Relaxed structures: R-3m RbHoS2(10-14) on P63/mmc WSe2(0001)

3 cells of RbHoS2(10-14) on 11 of WSe2(0001), with [20-2-1] along [5-4-10]; the film is strained by +0.8% and −4.4% in the plane and +1.0% along its normal. The learned potential PET-MAD placed the film on the substrate, for up to three pairs of terminations. DFT then relaxed up to 6 Å on each side of the interface, with the rest of the substrate held and the rest of the film rigid, and the same atoms of each slab alone.

The interface (21 Ho, 21 Rb, 42 S, 88 Se and 44 W atoms), relaxed in r2SCAN+rVV10:
216
Lattice="-1.6497 8.5719 0 -11.5476 -2.8573 0 0 0 60.48" pbc="T T F"
Se -9.892 -1.912 7.726
Se -11.541 0.946 7.726
Se -8.242 0.946 7.726
Se -4.943 0.946 7.726
Se -1.643 0.946 7.726
Se -9.892 3.803 7.726
Se -6.592 3.803 7.726
Se -3.293 3.803 7.726
Se -8.242 6.66 7.726
Se -4.943 6.66 7.726
Se -1.643 6.66 7.726
W -11.544 -0.959 9.389
W -8.245 -0.959 9.389
W -4.945 -0.959 9.389
W -9.894 1.898 9.389
W -6.595 1.898 9.389
W -3.296 1.898 9.389
W -11.544 4.755 9.389
W -8.245 4.755 9.389
W -4.945 4.755 9.389
W -1.646 4.755 9.389
W -3.296 7.613 9.389
Se -9.894 -1.912 11.05
Se -11.544 0.945 11.05
Se -8.245 0.945 11.05
Se -4.945 0.945 11.05
Se -1.646 0.945 11.05
Se -9.894 3.803 11.05
Se -6.595 3.802 11.05
Se -3.296 3.802 11.05
Se -8.245 6.66 11.05
Se -4.945 6.66 11.05
Se -1.646 6.66 11.05
Se -11.548 -0.952 14.365
Se -8.248 -0.952 14.365
Se -4.949 -0.952 14.365
Se -9.898 1.905 14.365
Se -6.599 1.905 14.365
Se -3.299 1.905 14.365
Se -11.548 4.762 14.365
Se -8.248 4.762 14.365
Se -4.949 4.762 14.365
Se -1.65 4.762 14.365
Se -3.299 7.619 14.365
W -9.898 -1.905 16.032
W -11.548 0.952 16.032
W -8.248 0.952 16.032
W -4.949 0.952 16.032
W -1.65 0.952 16.032
W -9.898 3.81 16.032
W -6.599 3.81 16.032
W -3.299 3.81 16.032
W -8.248 6.667 16.032
W -4.949 6.667 16.032
W -1.65 6.667 16.032
Se -11.548 -0.952 17.698
Se -8.248 -0.952 17.698
Se -4.949 -0.952 17.698
Se -9.898 1.905 17.698
Se -6.599 1.905 17.698
Se -3.299 1.905 17.698
Se -11.548 4.762 17.698
Se -8.248 4.762 17.698
Se -4.949 4.762 17.698
Se -1.65 4.762 17.698
Se -3.299 7.619 17.698
Se -9.898 -1.905 20.907
Se -11.548 0.952 20.907
Se -8.248 0.952 20.907
Se -4.949 0.952 20.907
Se -1.65 0.952 20.907
Se -9.898 3.81 20.907
Se -6.599 3.81 20.907
Se -3.299 3.81 20.907
Se -8.248 6.667 20.907
Se -4.949 6.667 20.907
Se -1.65 6.667 20.907
W -11.548 -0.952 22.573
W -8.248 -0.952 22.573
W -4.949 -0.952 22.573
W -9.898 1.905 22.573
W -6.599 1.905 22.573
W -3.299 1.905 22.573
W -11.548 4.762 22.573
W -8.248 4.762 22.573
W -4.949 4.762 22.573
W -1.65 4.762 22.573
W -3.299 7.619 22.573
Se -9.898 -1.905 24.24
Se -11.548 0.952 24.24
Se -8.248 0.952 24.24
Se -4.949 0.952 24.24
Se -1.65 0.952 24.24
Se -9.898 3.81 24.24
Se -6.599 3.81 24.24
Se -3.299 3.81 24.24
Se -8.248 6.667 24.24
Se -4.949 6.667 24.24
Se -1.65 6.667 24.24
Se -11.566 -0.939 27.52
Se -8.259 -0.941 27.506
Se -4.954 -0.933 27.522
Se -9.915 1.919 27.503
Se -6.604 1.924 27.519
Se -3.31 1.925 27.538
Se -11.563 4.778 27.505
Se -8.254 4.785 27.507
Se -4.959 4.788 27.53
Se -1.673 4.778 27.522
Se -3.313 7.64 27.527
W -9.907 -1.893 29.178
W -11.564 0.973 29.179
W -8.267 0.965 29.167
W -4.964 0.964 29.192
W -1.658 0.966 29.2
W -9.906 3.829 29.164
W -6.616 3.835 29.184
W -3.318 3.834 29.201
W -8.26 6.686 29.182
W -4.961 6.691 29.2
W -1.657 6.684 29.183
Se -11.543 -0.93 30.847
Se -8.261 -0.938 30.839
Se -9.911 1.929 30.832
Se -6.63 1.924 30.837
Se -11.543 4.775 30.842
Se -8.269 4.784 30.848
Se -4.97 -0.94 30.865
Se -3.317 1.923 30.861
Se -4.977 4.788 30.87
Se -1.66 4.783 30.861
Se -3.297 7.63 30.863
Rb -9.233 0.396 34.026
Rb -5.367 1.344 34.041
Rb -1.542 2.305 34.032
S -10.748 -2.658 34.125
S -8.532 6.85 34.098
S -4.7 7.8 34.117
Ho -10.078 4.709 34.536
Ho -6.223 5.645 34.534
Ho -2.38 6.612 34.544
S -11.593 2.411 34.558
S -7.746 3.35 34.559
S -3.885 4.307 34.575
S -10.077 4.667 37.156
S -6.231 5.615 37.156
S -2.379 6.571 37.162
Rb -10.77 -1.853 37.305
Rb -6.92 -0.901 37.29
Rb -3.072 0.051 37.3
Ho -11.596 2.358 37.303
Ho -7.747 3.308 37.303
Ho -3.898 4.263 37.309
S -9.276 1.071 37.541
S -5.426 2.023 37.543
S -1.576 2.977 37.543
S -11.625 2.47 40.057
S -7.776 3.422 40.057
S -3.926 4.375 40.057
Ho -9.305 1.149 40.305
Ho -5.455 2.101 40.305
Ho -1.606 3.054 40.305
Rb -10.127 5.436 40.305
Rb -6.278 6.388 40.305
Rb -2.429 7.341 40.305
S -10.832 -1.124 40.553
S -6.983 -0.172 40.553
S -3.134 0.781 40.553
S -9.364 1.199 43.059
S -5.515 2.152 43.059
S -1.666 3.104 43.059
Ho -10.893 -1.074 43.307
Ho -7.044 -0.122 43.307
Ho -3.195 0.831 43.307
Rb -11.716 3.213 43.307
Rb -7.867 4.165 43.307
Rb -4.017 5.118 43.307
S -10.221 6.177 43.555
S -6.372 7.13 43.555
S -2.523 8.082 43.555
S -10.953 -1.023 46.06
S -7.103 -0.071 46.06
S -3.254 0.881 46.06
Rb -9.455 1.942 46.308
Rb -5.606 2.895 46.308
Rb -1.757 3.847 46.308
Ho -10.282 6.227 46.308
Ho -6.433 7.18 46.308
Ho -2.583 8.132 46.308
S -11.81 3.954 46.556
S -7.96 4.907 46.556
S -4.111 5.859 46.556
S -10.304 6.291 49.102
S -6.455 7.244 49.102
S -2.606 8.196 49.102
Ho -11.835 4.04 49.334
Ho -7.986 4.993 49.334
Ho -4.136 5.945 49.334
Rb -11.007 -0.328 49.365
Rb -7.157 0.625 49.365
Rb -3.308 1.577 49.365
S -9.503 2.663 49.461
S -5.654 3.615 49.461
S -1.804 4.568 49.461
Ho -9.504 2.602 52.109
Ho -5.655 3.555 52.109
S -11.836 3.98 52.107
Ho -1.806 4.507 52.109
S -7.987 4.932 52.107
S -4.137 5.884 52.107
S -11.046 0.453 52.588
S -7.197 1.405 52.588
S -3.347 2.358 52.588
Rb -8.68 -1.625 52.696
Rb -4.831 -0.673 52.696
Rb -0.982 0.28 52.696

The strained slab of R-3m RbHoS2(10-14) alone (21 Ho, 21 Rb and 42 S atoms), relaxed in r2SCAN+rVV10:
84
Lattice="-1.6497 8.5719 0 -11.5476 -2.8573 0 0 0 32" pbc="T T F"
Rb -9.245 0.407 6.638
Rb -5.396 1.359 6.638
Rb -1.546 2.312 6.638
S -10.739 -2.651 6.754
S -6.89 -1.699 6.754
S -3.041 -0.746 6.754
S -11.598 2.425 7.239
S -7.749 3.377 7.239
S -3.9 4.33 7.239
Ho -10.08 4.738 7.243
Ho -6.231 5.69 7.243
Ho -2.382 6.643 7.243
S -10.082 4.678 9.855
S -6.233 5.631 9.855
S -2.384 6.583 9.855
Rb -10.774 -1.836 9.965
Rb -6.925 -0.884 9.965
Rb -3.075 0.069 9.965
Ho -11.599 2.361 9.994
Ho -7.75 3.314 9.994
Ho -3.901 4.266 9.994
S -9.28 1.079 10.222
S -5.431 2.032 10.222
S -1.581 2.984 10.222
S -11.625 2.456 12.751
S -7.776 3.408 12.751
S -3.927 4.361 12.751
Ho -9.305 1.135 12.998
Ho -5.456 2.087 12.998
Ho -1.607 3.04 12.998
Rb -10.128 5.422 12.999
Rb -6.279 6.374 12.999
Rb -2.429 7.327 12.999
S -10.833 -1.138 13.246
S -6.983 -0.186 13.246
S -3.134 0.767 13.246
S -9.364 1.185 15.752
S -5.515 2.138 15.752
S -1.666 3.09 15.752
Ho -10.893 -1.088 16
Ho -7.044 -0.136 16
Ho -3.195 0.817 16
Rb -11.716 3.199 16
Rb -7.867 4.151 16
Rb -4.018 5.104 16
S -10.222 6.163 16.248
S -6.372 7.116 16.248
S -2.523 8.068 16.248
S -10.953 -1.037 18.753
S -7.104 -0.085 18.753
S -3.255 0.868 18.753
Rb -9.456 1.929 19.002
Rb -5.606 2.881 19.002
Rb -1.757 3.833 19.002
Ho -10.282 6.213 19.001
Ho -6.433 7.166 19.001
Ho -2.584 8.118 19.001
S -11.81 3.94 19.249
S -7.961 4.893 19.249
S -4.112 5.845 19.249
S -10.305 6.277 21.796
S -6.456 7.23 21.796
S -2.607 8.182 21.796
Ho -11.835 4.026 22.028
Ho -7.986 4.979 22.028
Ho -4.137 5.931 22.028
Rb -11.007 -0.342 22.059
Rb -7.158 0.611 22.059
Rb -3.309 1.563 22.059
S -9.503 2.649 22.155
S -5.654 3.602 22.155
S -1.805 4.554 22.155
Ho -9.505 2.588 24.802
Ho -5.655 3.541 24.802
S -11.836 3.966 24.801
Ho -1.806 4.493 24.802
S -7.987 4.918 24.801
S -4.138 5.871 24.801
S -11.046 0.439 25.281
S -7.197 1.392 25.281
S -3.348 2.344 25.281
Rb -8.681 -1.639 25.389
Rb -4.831 -0.686 25.389
Rb -0.982 0.266 25.389
